Relaxed structures: P-3m1 MgI2(0001) on Pnma SrCaGe(001)

8 cells of MgI2(0001) on 3 of SrCaGe(001), with [11-20] along [100]; the film is strained by +2.6% and −2.7% in the plane and +0.2% along its normal. The learned potential PET-MAD placed the film on the substrate, for up to three pairs of terminations. DFT then relaxed up to 6 Å on each side of the interface, with the rest of the substrate held and the rest of the film rigid, and the same atoms of each slab alone.

The interface (30 Ca, 30 Ge, 48 I, 24 Mg and 30 Sr atoms), relaxed in r2SCAN+rVV10:
162
Lattice="0 8.089 0 -14.768 0 0 0 0 56" pbc="T T F"
Sr -11.074 3.718 7.376
Sr -6.151 3.718 7.376
Sr -1.229 3.718 7.376
Ge -13.539 1.967 8.21
Ge -8.616 1.967 8.21
Ge -3.693 1.967 8.21
Ca -13.543 7.097 8.193
Ca -8.62 7.097 8.193
Ca -3.697 7.097 8.193
Ca -11.076 1.132 9.677
Ca -6.154 1.132 9.677
Ca -1.231 1.132 9.677
Ge -11.081 6.144 9.812
Ge -6.159 6.144 9.812
Ge -1.236 6.144 9.812
Sr -13.538 3.943 10.609
Sr -8.615 3.943 10.609
Sr -3.693 3.943 10.609
Sr -13.536 7.968 11.881
Sr -8.614 7.968 11.881
Sr -3.691 7.968 11.881
Ge -11.076 2.159 12.567
Ge -6.153 2.159 12.567
Ge -1.231 2.159 12.567
Ca -11.076 5.239 12.857
Ca -6.153 5.239 12.857
Ca -1.231 5.239 12.857
Ca -13.537 2.85 14.21
Ca -8.615 2.85 14.21
Ca -3.692 2.85 14.21
Ge -13.537 5.931 14.501
Ge -8.615 5.931 14.501
Ge -3.692 5.931 14.501
Sr -11.076 0.174 15.165
Sr -6.153 0.174 15.165
Sr -1.231 0.174 15.165
Sr -11.076 4.219 16.46
Sr -6.153 4.219 16.46
Sr -1.231 4.219 16.46
Ge -13.537 1.886 17.125
Ge -8.615 1.886 17.125
Ge -3.692 1.886 17.125
Ca -13.537 6.894 17.415
Ca -8.615 6.894 17.415
Ca -3.692 6.894 17.415
Ca -11.076 1.195 18.768
Ca -6.153 1.195 18.768
Ca -1.231 1.195 18.768
Ge -11.076 6.203 19.058
Ge -6.153 6.203 19.058
Ge -1.231 6.203 19.058
Sr -13.537 3.87 19.723
Sr -8.615 3.87 19.723
Sr -3.692 3.87 19.723
Sr -13.537 7.915 21.018
Sr -8.615 7.915 21.018
Sr -3.692 7.915 21.018
Ge -11.076 2.159 21.683
Ge -6.153 2.159 21.683
Ge -1.231 2.159 21.683
Ca -11.076 5.239 21.973
Ca -6.153 5.239 21.973
Ca -1.231 5.239 21.973
Ca -13.537 2.85 23.326
Ca -8.615 2.85 23.326
Ca -3.692 2.85 23.326
Ge -13.537 5.931 23.616
Ge -8.615 5.931 23.616
Ge -3.692 5.931 23.616
Sr -11.071 0.126 24.281
Sr -6.16 0.126 24.279
Sr -1.23 0.128 24.29
Sr -11.108 4.176 25.536
Sr -6.123 4.175 25.536
Sr -1.233 4.162 25.584
Ge -8.616 1.945 26.324
Ge -13.543 1.976 26.388
Ge -3.694 1.978 26.406
Ca -13.546 6.995 26.496
Ca -8.615 7.006 26.482
Ca -3.687 6.996 26.496
Ge -6.162 6.149 27.919
Ge -11.07 6.15 27.92
Ge -1.232 6.158 27.947
Ca -11.084 1.029 27.961
Ca -6.151 1.027 27.969
Ca -1.232 1.017 27.993
Sr -8.614 4.304 28.554
Sr -13.534 4.382 28.793
Sr -3.704 4.376 28.788
I -8.659 0.566 31.684
I -1.264 0.572 31.66
I -12.33 2.576 31.674
I -4.979 2.572 31.665
I -1.265 4.582 31.709
I -12.385 6.615 31.71
I -4.928 6.611 31.714
I -8.691 4.627 31.848
Mg -11.103 0.523 33.395
Mg -3.688 0.521 33.365
Mg -0.11 2.564 33.429
Mg -14.766 6.639 33.376
Mg -7.371 6.674 33.395
Mg -7.477 2.551 33.451
Mg -11.188 4.641 33.455
Mg -3.749 4.648 33.457
I -13.562 0.577 35.06
I -6.159 0.571 35.062
I -9.926 2.576 35.078
I -2.554 2.575 35.074
I -13.594 4.585 35.083
I -6.196 4.604 35.075
I -9.868 6.643 35.081
I -2.427 6.641 35.076
I -8.594 0.572 38.617
I -1.21 0.572 38.617
I -12.286 2.594 38.617
I -4.902 2.594 38.617
I -8.594 4.616 38.617
I -1.21 4.616 38.617
I -12.286 6.639 38.617
I -4.902 6.639 38.617
Mg -11.055 0.572 40.286
Mg -3.671 0.572 40.286
Mg -14.747 2.594 40.286
Mg -7.363 2.594 40.286
Mg -11.055 4.616 40.286
Mg -3.671 4.616 40.286
Mg -14.747 6.639 40.286
Mg -7.363 6.639 40.286
I -13.517 0.572 41.956
I -6.133 0.572 41.956
I -9.825 2.594 41.956
I -2.441 2.594 41.956
I -13.517 4.616 41.956
I -6.133 4.616 41.956
I -9.825 6.639 41.956
I -2.441 6.639 41.956
I -8.557 0.566 45.478
I -1.173 0.566 45.478
I -12.249 2.588 45.478
I -4.865 2.588 45.478
I -8.557 4.611 45.478
I -1.173 4.611 45.478
I -12.249 6.633 45.478
I -4.865 6.633 45.478
Mg -11.02 0.567 47.139
Mg -3.636 0.567 47.139
Mg -14.712 2.589 47.139
Mg -7.328 2.589 47.139
Mg -11.02 4.611 47.139
Mg -3.636 4.611 47.139
Mg -14.712 6.634 47.139
Mg -7.328 6.634 47.139
I -13.481 0.566 48.795
I -6.097 0.566 48.795
I -9.789 2.589 48.795
I -2.405 2.589 48.795
I -13.481 4.611 48.795
I -6.097 4.611 48.795
I -9.789 6.633 48.795
I -2.405 6.633 48.795

The strained slab of P-3m1 MgI2(0001) alone (48 I and 24 Mg atoms), relaxed in r2SCAN+rVV10:
72
Lattice="0 8.089 0 -14.768 0 0 0 0 30.24" pbc="T T F"
I -8.645 0.601 6.611
I -1.261 0.599 6.612
I -12.336 2.623 6.61
I -4.953 2.621 6.61
I -8.645 4.642 6.612
I -1.26 4.643 6.611
I -12.337 6.665 6.611
I -4.953 6.665 6.613
Mg -11.106 0.6 8.268
Mg -3.722 0.6 8.27
Mg -7.413 2.622 8.27
Mg -0.029 2.622 8.27
Mg -11.106 4.645 8.27
Mg -3.722 4.643 8.27
Mg -7.415 6.667 8.269
Mg -0.03 6.666 8.269
I -13.567 0.598 9.933
I -6.184 0.597 9.933
I -9.875 2.621 9.932
I -2.49 2.62 9.934
I -13.568 4.644 9.934
I -6.184 4.645 9.932
I -9.876 6.667 9.933
I -2.491 6.665 9.933
I -8.595 0.601 13.452
I -1.211 0.601 13.452
I -12.287 2.623 13.452
I -4.903 2.623 13.452
I -8.595 4.645 13.452
I -1.211 4.645 13.452
I -12.287 6.668 13.452
I -4.903 6.668 13.452
Mg -11.056 0.601 15.121
Mg -3.672 0.601 15.121
Mg -14.748 2.623 15.121
Mg -7.364 2.623 15.121
Mg -11.056 4.645 15.121
Mg -3.672 4.645 15.121
Mg -14.748 6.668 15.121
Mg -7.364 6.668 15.121
I -13.518 0.601 16.791
I -6.134 0.601 16.791
I -9.826 2.623 16.791
I -2.442 2.623 16.791
I -13.518 4.645 16.791
I -6.134 4.645 16.791
I -9.826 6.668 16.791
I -2.442 6.668 16.791
I -8.558 0.595 20.313
I -1.174 0.595 20.313
I -12.25 2.618 20.313
I -4.866 2.618 20.313
I -8.558 4.64 20.313
I -1.174 4.64 20.313
I -12.25 6.662 20.313
I -4.866 6.662 20.313
Mg -11.021 0.596 21.974
Mg -3.637 0.596 21.974
Mg -14.713 2.618 21.974
Mg -7.329 2.618 21.974
Mg -11.021 4.64 21.974
Mg -3.637 4.64 21.974
Mg -14.713 6.663 21.974
Mg -7.329 6.663 21.974
I -13.482 0.595 23.63
I -6.098 0.595 23.63
I -9.79 2.618 23.63
I -2.406 2.618 23.63
I -13.482 4.64 23.63
I -6.098 4.64 23.63
I -9.79 6.662 23.63
I -2.406 6.662 23.63
